Relaxed structures: amorphous Al0.6La0.4O0.91N0.39 on 4H-SiC

The learned potential PET-MAD made the insulator by melting and quenching. DFT then relaxed each cell, the stacks only partly.

A periodic stack with two interfaces, and hydrogen caps where the channel is cut (Al27C120H24La18N21O48Si120), relaxed in r2SCAN:
378
Lattice="9.2284 5.328 0 -9.2284 5.328 0 0 0 45.4913" pbc="T T T"
Si 1.519 2.632 0.024
Si -1.522 2.68 0.026
Si 9.224 5.325 0.1
Si -4.577 7.988 0.05
Si -1.528 8.001 0.068
C -3.064 1.785 0.601
C -4.578 4.446 0.598
C 1.56 4.437 0.62
C -7.647 4.469 0.584
C -1.494 4.464 0.609
C 4.652 4.455 0.585
C 0.041 7.135 0.646
C 3.107 7.106 0.555
C -0.014 1.771 0.654
C 7.686 4.455 0.672
C -6.131 7.114 0.651
C -3.064 7.099 0.661
Si -0.005 1.778 2.533
Si -7.679 4.441 2.502
Si -4.607 4.441 2.495
Si -1.528 4.446 2.502
Si 1.541 4.442 2.501
Si 4.621 4.446 2.495
Si 7.684 4.442 2.534
Si -6.148 7.104 2.52
Si -3.078 7.097 2.529
Si 0.011 7.107 2.515
Si 3.082 7.101 2.478
Si 6.152 7.102 2.5
C -1.538 0.888 3.142
C 1.538 0.888 3.142
C -6.152 3.552 3.142
C -3.076 3.552 3.142
C 0 3.552 3.142
C 3.076 3.552 3.142
C 6.152 3.552 3.142
C -4.614 6.216 3.142
C -1.538 6.216 3.142
C 1.538 6.216 3.142
C 4.614 6.216 3.142
C 0 8.88 3.142
Si -1.538 0.888 5.036
Si 1.538 0.888 5.036
Si -6.152 3.552 5.036
Si -3.076 3.552 5.036
Si 0 3.552 5.036
Si 3.076 3.552 5.036
Si 6.152 3.552 5.036
Si -4.614 6.216 5.036
Si -1.538 6.216 5.036
Si 1.538 6.216 5.036
Si 4.614 6.216 5.036
Si 0 8.88 5.036
C -3.076 1.776 5.666
C 0 1.776 5.666
C 3.076 1.776 5.666
C -7.69 4.44 5.666
C -4.614 4.44 5.666
C -1.538 4.44 5.666
C 1.538 4.44 5.666
C 4.614 4.44 5.666
C 7.69 4.44 5.666
C -3.076 7.104 5.666
C 0 7.104 5.666
C 3.076 7.104 5.666
Si -3.076 1.776 7.554
Si 0 1.776 7.554
Si 3.076 1.776 7.554
Si -7.69 4.44 7.554
Si -4.614 4.44 7.554
Si -1.538 4.44 7.554
Si 1.538 4.44 7.554
Si 4.614 4.44 7.554
Si 7.69 4.44 7.554
Si -3.076 7.104 7.554
Si 0 7.104 7.554
Si 3.076 7.104 7.554
C 0 0 8.178
C -4.614 2.664 8.178
C -1.538 2.664 8.178
C 1.538 2.664 8.178
C 4.614 2.664 8.178
C -6.152 5.328 8.178
C -3.076 5.328 8.178
C 0 5.328 8.178
C 3.076 5.328 8.178
C 6.152 5.328 8.178
C -1.538 7.992 8.178
C 1.538 7.992 8.178
Si 0 0 10.071
Si -4.614 2.664 10.071
Si -1.538 2.664 10.071
Si 1.538 2.664 10.071
Si 4.614 2.664 10.071
Si -6.152 5.328 10.071
Si -3.076 5.328 10.071
Si 0 5.328 10.071
Si 3.076 5.328 10.071
Si 6.152 5.328 10.071
Si -1.538 7.992 10.071
Si 1.538 7.992 10.071
C -3.076 1.776 10.702
C 0 1.776 10.702
C 3.076 1.776 10.702
C -7.69 4.44 10.702
C -4.614 4.44 10.702
C -1.538 4.44 10.702
C 1.538 4.44 10.702
C 4.614 4.44 10.702
C 7.69 4.44 10.702
C -3.076 7.104 10.702
C 0 7.104 10.702
C 3.076 7.104 10.702
H -3.076 1.776 11.772
H 0 1.776 11.772
H 3.076 1.776 11.772
H -7.69 4.44 11.772
H -4.614 4.44 11.772
H -1.538 4.44 11.772
H 1.538 4.44 11.772
H 4.614 4.44 11.772
H 7.69 4.44 11.772
H -3.076 7.104 11.772
H 0 7.104 11.772
H 3.076 7.104 11.772
H -3.076 1.776 15.632
H 0 1.776 15.632
H 3.076 1.776 15.632
H -7.69 4.44 15.632
H -4.614 4.44 15.632
H -1.538 4.44 15.632
H 1.538 4.44 15.632
H 4.614 4.44 15.632
H 7.69 4.44 15.632
H -3.076 7.104 15.632
H 0 7.104 15.632
H 3.076 7.104 15.632
C -3.076 1.776 16.702
C 0 1.776 16.702
C 3.076 1.776 16.702
C -7.69 4.44 16.702
C -4.614 4.44 16.702
C -1.538 4.44 16.702
C 1.538 4.44 16.702
C 4.614 4.44 16.702
C 7.69 4.44 16.702
C -3.076 7.104 16.702
C 0 7.104 16.702
C 3.076 7.104 16.702
Si 0 0 17.333
Si -4.614 2.664 17.333
Si -1.538 2.664 17.333
Si 1.538 2.664 17.333
Si 4.614 2.664 17.333
Si -6.152 5.328 17.333
Si -3.076 5.328 17.333
Si 0 5.328 17.333
Si 3.076 5.328 17.333
Si 6.152 5.328 17.333
Si -1.538 7.992 17.333
Si 1.538 7.992 17.333
C 0 0 19.227
C -4.614 2.664 19.227
C -1.538 2.664 19.227
C 1.538 2.664 19.227
C 4.614 2.664 19.227
C -6.152 5.328 19.227
C -3.076 5.328 19.227
C 0 5.328 19.227
C 3.076 5.328 19.227
C 6.152 5.328 19.227
C -1.538 7.992 19.227
C 1.538 7.992 19.227
Si -3.076 1.776 19.85
Si 0 1.776 19.85
Si 3.076 1.776 19.85
Si -7.69 4.44 19.85
Si -4.614 4.44 19.85
Si -1.538 4.44 19.85
Si 1.538 4.44 19.85
Si 4.614 4.44 19.85
Si 7.69 4.44 19.85
Si -3.076 7.104 19.85
Si 0 7.104 19.85
Si 3.076 7.104 19.85
C -3.076 1.776 21.738
C 0 1.776 21.738
C 3.076 1.776 21.738
C -7.69 4.44 21.738
C -4.614 4.44 21.738
C -1.538 4.44 21.738
C 1.538 4.44 21.738
C 4.614 4.44 21.738
C 7.69 4.44 21.738
C -3.076 7.104 21.738
C 0 7.104 21.738
C 3.076 7.104 21.738
Si -1.538 0.888 22.369
Si 1.538 0.888 22.369
Si -6.152 3.552 22.369
Si -3.076 3.552 22.369
Si 0 3.552 22.369
Si 3.076 3.552 22.369
Si 6.152 3.552 22.369
Si -4.614 6.216 22.369
Si -1.538 6.216 22.369
Si 1.538 6.216 22.369
Si 4.614 6.216 22.369
Si 0 8.88 22.369
C -1.538 0.888 24.262
C 1.538 0.888 24.262
C -6.152 3.552 24.262
C -3.076 3.552 24.262
C 0 3.552 24.262
C 3.076 3.552 24.262
C 6.152 3.552 24.262
C -4.614 6.216 24.262
C -1.538 6.216 24.262
C 1.538 6.216 24.262
C 4.614 6.216 24.262
C 0 8.88 24.262
Si -0.016 1.777 24.887
Si 3.078 1.777 24.887
Si -7.697 4.445 24.87
Si -4.618 4.438 24.873
Si -1.536 4.434 24.9
Si 1.537 4.433 24.91
Si 4.612 4.436 24.898
Si 7.686 4.438 24.891
Si -3.073 7.113 24.897
Si -0.003 7.095 24.895
Si 3.078 7.093 24.886
Si 6.136 7.097 24.894
C -0.067 1.772 26.784
C -4.635 4.435 26.752
C -1.553 4.416 26.798
C 1.522 4.409 26.824
C 4.592 4.417 26.775
C -7.716 4.454 26.758
C -6.165 7.094 26.786
C -3.072 7.119 26.79
C -0.002 7.075 26.8
C 3.059 7.077 26.779
C 6.082 7.076 26.792
C -1.553 9.758 26.782
Si -6.156 5.324 27.342
Si 1.535 7.992 27.324
Si -1.645 2.635 27.409
Si 1.496 2.617 27.395
Si -3.089 5.336 27.369
Si 9.184 5.328 27.37
Si -4.624 7.976 27.43
Si -1.517 7.983 27.429
Si 4.561 8.003 27.385
Si -0.014 5.291 27.46
Si 3.065 5.29 27.45
Si 6.118 5.287 27.462
O 1.382 2.349 29.016
O -6.25 5.273 29.034
O -3.13 5.378 28.956
O 1.674 8.1 28.955
O -1.909 2.549 29.061
O 4.576 2.701 29.086
O -4.782 2.837 29.081
O 3.172 5.205 29.085
O 0.024 5.264 29.106
O 9.153 5.343 29.089
O -1.318 8.106 29.079
N 6.132 5.144 29.171
Al 4.555 4.361 29.797
Al -7.752 6.091 29.891
Al -1.557 9.719 29.851
Al 2.887 8.918 29.977
Al -3.38 2.534 30.189
La -0.348 3.343 30.658
La 0.547 6.977 30.659
La -3.719 6.169 30.865
O -7.499 4.637 30.981
N -3.044 3.936 31.315
O 2.901 7.785 31.348
O 1.373 1.755 31.471
O 5.406 6.63 31.475
O 4.548 4.105 31.582
N -1.705 9.467 31.658
O -1.559 6.48 31.853
O 0.671 4.94 32.056
Al 6.011 5.062 32.139
Al -7.383 5.631 32.431
Al 4.07 7.329 32.529
O -1.27 2.218 32.714
O -5.68 5.968 32.782
Al -1.655 8.015 32.782
Al -2.63 3.372 33.003
La 2.572 3.738 33.086
Al -0.532 5.626 33.254
N 0.04 7.442 33.605
N 3.364 6.041 33.762
Al -1.012 0.977 33.927
N -4.169 2.878 33.941
N -8.537 5.319 33.867
O 6.4 5.55 33.897
O -3.039 7.82 33.882
N -1.878 4.689 34.152
Al 1.693 6.538 34.449
La -4.427 5.418 34.602
Al 0.396 8.957 34.612
Al 4.952 6.522 34.718
N 0.817 4.983 34.857
O 2.524 2.463 35.111
Al -0.606 3.822 35.227
Al 1.345 1.135 35.283
N -0.425 1.937 35.464
O 1.68 7.987 35.538
La 5.745 3.653 35.834
O -0.928 9.17 35.795
O -6.825 5.212 36.138
La -1.261 6.563 36.346
N 5.26 5.95 36.438
O -3.574 6.565 36.429
Al 2.495 8.856 36.845
La -2.632 2.692 37.141
N -0.974 4.413 37.061
La 1.597 3.926 37.165
N -5.135 3.102 37.61
Al 4.132 6.528 37.783
La -0.492 10.158 37.899
O 2.56 5.78 38.04
O 4.065 3.125 38.168
O 1.24 1.626 38.262
O 1.495 9.101 38.306
La -5.859 5.97 38.383
N -1.861 8.343 38.617
O -1.469 1.639 38.844
Al -3.649 7.993 38.972
O -3.853 6.281 39.416
Al 0.126 2.233 39.467
O 4.721 6.411 39.529
O 0.579 3.919 39.684
La -1.79 5.056 39.732
La 2.959 8.171 40.063
La 3.222 4.579 40.251
O 5.576 3.426 40.608
O -6.136 5.045 40.625
Al -1.843 8.343 40.608
O -0.053 1.56 41.062
La 6.639 6.492 41.087
N -2.644 3.48 41.303
O 2.056 6.431 41.309
N -1.652 6.658 41.299
O -1.184 9.718 41.493
O 2.945 2.775 41.609
La -4.312 6.487 42.002
La 0.104 3.629 42.334
La -7.716 5.643 42.401
Al -3.022 3.623 43.117
Al -1.412 6.429 43.115
Al 1.767 6.384 43.077
Al 3.043 3.387 43.294
Al -1.503 9.65 43.26
N 3.025 5.177 43.673
N -2.905 5.371 43.711
N 0.13 5.572 43.705
N 1.497 2.525 43.809
O -4.395 2.764 43.781
O -1.584 2.769 43.843
O 6.373 5.342 43.76
O -5.964 5.436 43.805
O 1.668 7.998 43.788
O 4.538 2.663 43.878
N -1.601 8.02 43.878
O -0.142 10.57 43.936
Si -4.582 2.68 45.42
Si 3.105 5.307 45.413
Si 6.182 5.354 45.43
Si 1.572 8.025 45.447
Si -6.078 5.364 45.453
Si -3.037 5.355 45.458
Si 0.061 5.374 45.46

A periodic stack with two interfaces, and hydrogen caps where the channel is cut (Al27C120H24La18N21O48Si120), relaxed in r2SCAN:
378
Lattice="9.2284 5.328 0 -9.2284 5.328 0 0 0 46.3339" pbc="T T T"
Si -1.511 2.647 -0.003
Si -3.068 5.317 0.021
Si -0.036 5.332 0.024
Si 6.073 5.364 0.006
Si 4.62 7.965 0.495
C -0.014 1.759 0.634
C 3.048 1.778 0.62
C -4.643 4.445 0.612
C -1.553 4.423 0.623
C 1.503 4.446 0.644
C 4.564 4.403 0.596
C 7.639 4.461 0.599
C -3.088 7.088 0.623
C -0.049 7.137 0.569
C 3.053 7.084 0.61
C 1.51 9.783 0.608
C -3.054 1.787 0.707
Si 0.001 1.77 2.502
Si 3.066 1.776 2.501
Si -7.704 4.447 2.487
Si -1.532 4.438 2.514
Si 1.535 4.435 2.511
Si 4.602 4.421 2.496
Si 7.684 4.436 2.48
Si -3.068 7.107 2.503
Si -0.017 7.121 2.474
Si -3.056 1.771 2.585
Si -4.62 4.453 2.557
Si 3.061 7.092 2.554
C -1.538 0.888 3.142
C 1.538 0.888 3.142
C -6.152 3.552 3.142
C -3.076 3.552 3.142
C 0 3.552 3.142
C 3.076 3.552 3.142
C 6.152 3.552 3.142
C -4.614 6.216 3.142
C -1.538 6.216 3.142
C 1.538 6.216 3.142
C 4.614 6.216 3.142
C 0 8.88 3.142
Si -1.538 0.888 5.036
Si 1.538 0.888 5.036
Si -6.152 3.552 5.036
Si -3.076 3.552 5.036
Si 0 3.552 5.036
Si 3.076 3.552 5.036
Si 6.152 3.552 5.036
Si -4.614 6.216 5.036
Si -1.538 6.216 5.036
Si 1.538 6.216 5.036
Si 4.614 6.216 5.036
Si 0 8.88 5.036
C -3.076 1.776 5.666
C 0 1.776 5.666
C 3.076 1.776 5.666
C -7.69 4.44 5.666
C -4.614 4.44 5.666
C -1.538 4.44 5.666
C 1.538 4.44 5.666
C 4.614 4.44 5.666
C 7.69 4.44 5.666
C -3.076 7.104 5.666
C 0 7.104 5.666
C 3.076 7.104 5.666
Si -3.076 1.776 7.554
Si 0 1.776 7.554
Si 3.076 1.776 7.554
Si -7.69 4.44 7.554
Si -4.614 4.44 7.554
Si -1.538 4.44 7.554
Si 1.538 4.44 7.554
Si 4.614 4.44 7.554
Si 7.69 4.44 7.554
Si -3.076 7.104 7.554
Si 0 7.104 7.554
Si 3.076 7.104 7.554
C 0 0 8.178
C -4.614 2.664 8.178
C -1.538 2.664 8.178
C 1.538 2.664 8.178
C 4.614 2.664 8.178
C -6.152 5.328 8.178
C -3.076 5.328 8.178
C 0 5.328 8.178
C 3.076 5.328 8.178
C 6.152 5.328 8.178
C -1.538 7.992 8.178
C 1.538 7.992 8.178
Si 0 0 10.071
Si -4.614 2.664 10.071
Si -1.538 2.664 10.071
Si 1.538 2.664 10.071
Si 4.614 2.664 10.071
Si -6.152 5.328 10.071
Si -3.076 5.328 10.071
Si 0 5.328 10.071
Si 3.076 5.328 10.071
Si 6.152 5.328 10.071
Si -1.538 7.992 10.071
Si 1.538 7.992 10.071
C -3.076 1.776 10.702
C 0 1.776 10.702
C 3.076 1.776 10.702
C -7.69 4.44 10.702
C -4.614 4.44 10.702
C -1.538 4.44 10.702
C 1.538 4.44 10.702
C 4.614 4.44 10.702
C 7.69 4.44 10.702
C -3.076 7.104 10.702
C 0 7.104 10.702
C 3.076 7.104 10.702
H -3.076 1.776 11.772
H 0 1.776 11.772
H 3.076 1.776 11.772
H -7.69 4.44 11.772
H -4.614 4.44 11.772
H -1.538 4.44 11.772
H 1.538 4.44 11.772
H 4.614 4.44 11.772
H 7.69 4.44 11.772
H -3.076 7.104 11.772
H 0 7.104 11.772
H 3.076 7.104 11.772
H -3.076 1.776 15.632
H 0 1.776 15.632
H 3.076 1.776 15.632
H -7.69 4.44 15.632
H -4.614 4.44 15.632
H -1.538 4.44 15.632
H 1.538 4.44 15.632
H 4.614 4.44 15.632
H 7.69 4.44 15.632
H -3.076 7.104 15.632
H 0 7.104 15.632
H 3.076 7.104 15.632
C -3.076 1.776 16.702
C 0 1.776 16.702
C 3.076 1.776 16.702
C -7.69 4.44 16.702
C -4.614 4.44 16.702
C -1.538 4.44 16.702
C 1.538 4.44 16.702
C 4.614 4.44 16.702
C 7.69 4.44 16.702
C -3.076 7.104 16.702
C 0 7.104 16.702
C 3.076 7.104 16.702
Si 0 0 17.333
Si -4.614 2.664 17.333
Si -1.538 2.664 17.333
Si 1.538 2.664 17.333
Si 4.614 2.664 17.333
Si -6.152 5.328 17.333
Si -3.076 5.328 17.333
Si 0 5.328 17.333
Si 3.076 5.328 17.333
Si 6.152 5.328 17.333
Si -1.538 7.992 17.333
Si 1.538 7.992 17.333
C 0 0 19.227
C -4.614 2.664 19.227
C -1.538 2.664 19.227
C 1.538 2.664 19.227
C 4.614 2.664 19.227
C -6.152 5.328 19.227
C -3.076 5.328 19.227
C 0 5.328 19.227
C 3.076 5.328 19.227
C 6.152 5.328 19.227
C -1.538 7.992 19.227
C 1.538 7.992 19.227
Si -3.076 1.776 19.85
Si 0 1.776 19.85
Si 3.076 1.776 19.85
Si -7.69 4.44 19.85
Si -4.614 4.44 19.85
Si -1.538 4.44 19.85
Si 1.538 4.44 19.85
Si 4.614 4.44 19.85
Si 7.69 4.44 19.85
Si -3.076 7.104 19.85
Si 0 7.104 19.85
Si 3.076 7.104 19.85
C -3.076 1.776 21.738
C 0 1.776 21.738
C 3.076 1.776 21.738
C -7.69 4.44 21.738
C -4.614 4.44 21.738
C -1.538 4.44 21.738
C 1.538 4.44 21.738
C 4.614 4.44 21.738
C 7.69 4.44 21.738
C -3.076 7.104 21.738
C 0 7.104 21.738
C 3.076 7.104 21.738
Si -1.538 0.888 22.369
Si 1.538 0.888 22.369
Si -6.152 3.552 22.369
Si -3.076 3.552 22.369
Si 0 3.552 22.369
Si 3.076 3.552 22.369
Si 6.152 3.552 22.369
Si -4.614 6.216 22.369
Si -1.538 6.216 22.369
Si 1.538 6.216 22.369
Si 4.614 6.216 22.369
Si 0 8.88 22.369
C -1.538 0.888 24.262
C 1.538 0.888 24.262
C -6.152 3.552 24.262
C -3.076 3.552 24.262
C 0 3.552 24.262
C 3.076 3.552 24.262
C 6.152 3.552 24.262
C -4.614 6.216 24.262
C -1.538 6.216 24.262
C 1.538 6.216 24.262
C 4.614 6.216 24.262
C 0 8.88 24.262
Si -3.069 1.778 24.888
Si 0.005 1.781 24.898
Si 3.079 1.78 24.912
Si -7.684 4.437 24.88
Si -4.61 4.446 24.894
Si -1.541 4.43 24.895
Si 1.55 4.434 24.9
Si 4.61 4.439 24.898
Si 7.692 4.44 24.88
Si -3.073 7.103 24.881
Si 0.009 7.106 24.88
Si 3.077 7.099 24.897
C -7.673 4.434 26.744
C -3.053 1.776 26.763
C 0.027 1.781 26.774
C -1.529 4.426 26.785
C 1.57 4.434 26.79
C 4.625 4.434 26.785
C -4.585 4.465 26.78
C -6.121 7.119 26.823
C -3.042 7.11 26.765
C 0.034 7.106 26.781
C 3.092 7.1 26.772
C -1.52 9.767 26.778
Si -9.203 5.328 27.339
Si 0.025 5.316 27.317
Si -4.587 2.683 27.367
Si -6.134 5.33 27.433
Si -3.045 5.339 27.401
Si 6.165 5.329 27.351
Si -4.567 7.999 27.407
Si -1.495 7.995 27.365
Si 1.574 7.998 27.389
Si -1.522 2.632 27.479
Si 1.565 2.669 27.465
Si 3.09 5.328 27.504
O 0.057 5.226 28.959
O -9.156 5.353 28.988
O 6.104 5.41 29.003
O -1.499 7.92 29.021
N -4.633 2.694 29.078
N -6.256 5.259 29.125
O -2.988 5.505 29.08
O -4.362 7.957 29.083
O 1.632 8.027 29.081
N -1.459 2.639 29.205
N 1.507 2.624 29.24
N 3.204 5.315 29.222
Al -6.126 3.561 29.732
Al -7.71 6.13 29.745
Al 4.669 6.29 29.675
Al -0.002 3.614 29.753
Al -2.925 7.16 29.759
La -3.011 3.635 30.743
La 0.255 6.808 30.689
La 3.331 3.547 30.759
La 7.737 5.799 30.757
O -0.304 4.439 31.328
O 5.27 6.444 31.321
O 0.938 0.603 31.403
O -2.417 7.285 31.428
O -5.767 3.535 31.455
O -5.576 6.623 31.804
O -1.427 2.189 32.15
Al -5.42 4.948 32.432
O 1.643 6.691 32.486
Al 1.996 1.316 32.638
Al -0.263 3.35 32.799
O -3.746 4.544 32.834
N 1.57 3.047 32.991
O 4.359 4.116 32.959
La 3.922 6.835 33.181
La -3.194 7.786 33.586
N -6.634 5.289 33.791
Al 2.958 3.697 34.035
N -1.049 4.113 34.331
O -0.903 8.214 34.272
Al -2.936 4.226 34.397
La 0.34 6.182 34.422
O 2.739 5.32 34.741
O -3.603 2.619 34.882
O 3.643 2.455 35.091
Al -5.519 6 35.093
N -3.622 5.817 35.208
La 0.734 9.843 35.19
O 2.195 8.149 35.825
Al -0.308 3.472 35.949
O 0.77 1.99 36.03
O -6.343 5.369 36.536
Al -3.254 2.158 36.568
N 0.477 5.045 36.653
Al -3.124 6.466 36.857
O -1.507 2.388 36.999
O 5.442 5.892 37.016
La 2.699 6.01 36.95
Al -6.137 3.736 37.174
O -4.394 3.336 37.351
Al 0.018 1.377 37.499
N -3.588 8.067 37.518
O -0.119 10.237 37.563
La 3.132 2.237 37.742
Al 5.368 4.46 38.042
N -2.274 5.399 38.068
Al -0.466 5.591 38.159
O 3.584 4.505 38.373
Al -3.679 4.38 38.678
O -0.444 7.335 38.691
N 2.22 8.494 38.682
Al 0.373 8.893 38.807
N 0.924 1.874 39.025
N -4.832 5.826 39.111
O 0.368 4.898 39.57
O 6.178 4.478 39.671
La -2.789 7.211 39.791
O -3.304 3.17 39.877
Al 0.879 3.317 40.183
La -1.099 0.897 40.31
La -6.648 4.986 40.288
La 2.132 6.304 40.435
N 0.239 9.637 40.549
O 2.379 3.802 40.987
O 4.466 6.196 41.069
Al -4.193 2.557 41.208
Al 5.601 4.891 41.283
O -0.197 2.784 41.501
O 3.422 8.602 41.681
O -2.717 6.298 42.216
O 5.176 3.569 42.383
N 7.138 5.314 42.366
O 0.975 6.281 42.351
N -3.243 2.788 42.731
La -1.401 4.332 42.786
La 0.037 9.056 42.946
La 2.87 3.268 43.111
Al -2.412 1.413 43.604
Al 6.292 4.212 43.685
Al -3.122 6.877 43.82
La -5.23 3.362 43.897
Al 1.367 6.245 44.023
N -1.889 8.146 44.453
O 2.807 5.319 44.633
N 1.632 7.942 44.577
O -0.069 10.589 44.648
O -1.543 2.574 44.709
O 1.483 2.693 44.718
O -6.087 5.316 44.662
O -3.096 5.318 44.709
O -0.01 5.351 44.712
N 5.839 5.629 44.709
O -4.544 7.775 44.663
Si -1.614 8.05 46.196
Si 1.493 2.662 46.319
Si 3.031 5.284 46.297
Si 9.188 5.328 46.255
Si -6.223 5.365 46.275
Si -4.634 7.931 46.323
Si 1.497 8.037 46.263
